Relaxed crystal structures

Hg7SnAs4I6 (P213), relaxed in r2SCAN+rVV10:
{"group": "P2_13", "cell": {"a": 13.184}, "sites": [["Hg", "4a", 0.0363, 0.0363, 0.0363], ["Hg", "12b", -0.0003, 0.2497, 0.5679], ["Hg", "12b", 0.0742, 0.3157, 0.092], ["Sn", "4a", 0.7655, 0.7655, 0.7655], ["As", "4a", 0.1451, 0.1451, 0.1451], ["As", "4a", 0.4303, 0.4303, 0.4303], ["As", "4a", 0.536, 0.536, 0.536], ["As", "4a", 0.9272, 0.9272, 0.9272], ["I", "12b", 0.0285, 0.7608, 0.6827], ["I", "12b", 0.054, 0.791, 0.1871]]}

NbGe2 (P6222), relaxed in r2SCAN+rVV10:
{"group": "P6_222", "cell": {"a": 4.963, "c": 6.763}, "sites": [["Nb", "3d", 0.5, 0, 0.5], ["Ge", "6j", 0.1633, 0.3266, 0.5]]}

Nb3Ge5As (C2), relaxed in r2SCAN+rVV10:
{"group": "C2", "cell": {"a": 4.972, "b": 8.618, "c": 6.757, "beta": 90.48}, "sites": [["Nb", "2a", 0, 0.5, 0], ["Nb", "4c", 0.2484, 0.2485, 0.3287], ["As", "2a", 0, 0.1594, 0], ["Ge", "2a", 0, 0.8354, 0], ["Ge", "4c", 0.2457, 0.9151, 0.3339], ["Ge", "4c", 0.7485, 0.0803, 0.3381]]}

Ti9GeAs8 (P-6m2), relaxed in r2SCAN+rVV10:
{"group": "P-6m2", "cell": {"a": 10.982, "c": 6.039}, "sites": [["Ti", "6n", 0.1107, 0.8893, 0.2501], ["Ti", "6n", 0.4443, 0.5557, 0.2504], ["Ti", "6n", 0.778, 0.222, 0.2497], ["Ge", "1c", "1/3", "2/3", 0], ["Ge", "1e", "2/3", "1/3", 0], ["As", "1a", 0, 0, 0], ["As", "6l", 0.3333, -0.0004, 0], ["As", "3k", 0.2224, 0.7776, 0.5], ["As", "3k", 0.5561, 0.4439, 0.5], ["As", "3k", 0.8889, 0.1111, 0.5]]}

V3Ge5As (C2), relaxed in r2SCAN:
{"group": "C2", "cell": {"a": 4.785, "b": 8.302, "c": 6.605, "beta": 90.52}, "sites": [["V", "2a", 0, 0.5, 0], ["V", "4c", 0.2475, 0.2494, 0.3283], ["As", "2a", 0, 0.1631, 0], ["Ge", "2a", 0, 0.8345, 0], ["Ge", "4c", 0.2485, 0.915, 0.3348], ["Ge", "4c", 0.7451, 0.0828, 0.337]]}

Mo3Ga3Ge2As (C2), relaxed in r2SCAN+rVV10:
{"group": "C2", "cell": {"a": 4.822, "b": 8.355, "c": 6.657, "beta": 90.47}, "sites": [["Mo", "2a", 0, 0.5, 0], ["Mo", "4c", 0.2465, 0.2508, 0.3278], ["As", "2a", 0, 0.1586, 0], ["Ga", "2a", 0, 0.8338, 0], ["Ge", "4c", 0.2428, 0.917, 0.3342], ["Ga", "4c", 0.7454, 0.0835, 0.3383]]}

Li3Ni2ZnAs3 (Amm2), relaxed in r2SCAN+rVV10:
{"group": "Amm2", "cell": {"a": 3.937, "b": 10.554, "c": 6.192}, "sites": [["Zn", "2a", 0, 0, 0.255], ["Ni", "4d", 0, 0.1171, 0.8863], ["Li", "2b", 0.5, 0, 0.5763], ["Li", "4e", 0.5, 0.2797, 0.7357], ["As", "4d", 0, 0.3238, 0.0189], ["As", "2b", 0.5, 0, 0.9821]]}

Li2MgNi2CuAs3 (Amm2), relaxed in r2SCAN:
{"group": "Amm2", "cell": {"a": 3.935, "b": 10.614, "c": 6.2}, "sites": [["Cu", "2a", 0, 0, 0.24], ["Ni", "4d", 0, 0.1165, 0.8802], ["Mg", "2b", 0.5, 0, 0.5639], ["Li", "4e", 0.5, 0.2817, 0.7229], ["As", "4d", 0, 0.3261, 0.0057], ["As", "2b", 0.5, 0, 0.9947]]}

Hf3Ge2As4 (Pnma), relaxed in r2SCAN+rVV10:
{"group": "Pnma", "cell": {"a": 6.669, "b": 10.867, "c": 9.131}, "sites": [["Hf", "4c", 0.2235, 0.25, 0.3323], ["Hf", "8d", 0.2309, 0.5838, 0.3392], ["As", "4c", 0.0974, 0.25, 0.6437], ["As", "8d", 0.089, 0.579, 0.6484], ["As", "4c", 0.1082, 0.25, 0.041], ["Ge", "8d", 0.1269, 0.583, 0.0443]]}

Nb3Si5As (C2), relaxed in r2SCAN+rVV10:
{"group": "C2", "cell": {"a": 4.812, "b": 8.342, "c": 6.608, "beta": 90.2}, "sites": [["Nb", "2a", 0, 0.5, 0], ["Nb", "4c", 0.2511, 0.2487, 0.3319], ["As", "2a", 0, 0.158, 0], ["Si", "2a", 0, 0.84, 0], ["Si", "4c", 0.2397, 0.9175, 0.3338], ["Si", "4c", 0.7516, 0.0754, 0.342]]}

Mo3Ga3Ge2As (Fdd2), relaxed in r2SCAN+rVV10:
{"group": "Fdd2", "cell": {"a": 14.461, "b": 8.788, "c": 8.483}, "sites": [["Mo", "8a", 0, 0, 0], ["Mo", "16b", 0.3347, -0.0027, -0.0041], ["As", "8a", 0, 0, 0.3383], ["Ge", "16b", 0.3331, -0.0019, 0.3348], ["Ga", "8a", 0, 0, 0.6672], ["Ga", "16b", 0.3333, -0.0044, 0.6597]]}

Mo3Ga2Ge4 (Fdd2), relaxed in r2SCAN+rVV10:
{"group": "Fdd2", "cell": {"a": 14.465, "b": 8.778, "c": 8.483}, "sites": [["Mo", "8a", 0, 0, 0], ["Mo", "16b", 0.3344, 0.0038, 0.0033], ["Ge", "8a", 0, 0, 0.3361], ["Ge", "16b", 0.333, 0.0043, 0.3419], ["Ge", "8a", 0, 0, 0.6642], ["Ga", "16b", 0.3332, 0.002, 0.6671]]}

Zr9SiAs8 (R-3), relaxed in r2SCAN:
{"group": "R-3", "cell": {"a": 6.68, "c": 28.37}, "sites": [["Si", "3a", 0, 0, 0], ["As", "6c", 0, 0, 0.3332], ["As", "18f", 0.3374, 0.0003, 0.1108], ["Zr", "18f", 0.68, -0.0009, 0.0543], ["Zr", "3b", 0, 0, 0.5], ["Zr", "6c", 0, 0, 0.1674]]}

V3Si5As (C2), relaxed in r2SCAN+rVV10:
{"group": "C2", "cell": {"a": 4.559, "b": 7.901, "c": 6.363, "beta": 90.24}, "sites": [["V", "2a", 0, 0.5, 0], ["V", "4c", 0.2513, 0.2499, 0.331], ["As", "2a", 0, 0.1616, 0], ["Si", "2a", 0, 0.8384, 0], ["Si", "4c", 0.2433, 0.9162, 0.3343], ["Si", "4c", 0.7472, 0.0792, 0.3415]]}

Mo3Ga3Si2As (C2), relaxed in r2SCAN+rVV10:
{"group": "C2", "cell": {"a": 4.757, "b": 8.254, "c": 6.596, "beta": 90.27}, "sites": [["Mo", "2a", 0, 0.5, 0], ["Mo", "4c", 0.2466, 0.2554, 0.3309], ["As", "2a", 0, 0.1616, 0], ["Ga", "2a", 0, 0.8373, 0], ["Si", "4c", 0.2418, 0.9193, 0.3336], ["Ga", "4c", 0.7454, 0.0838, 0.3415]]}
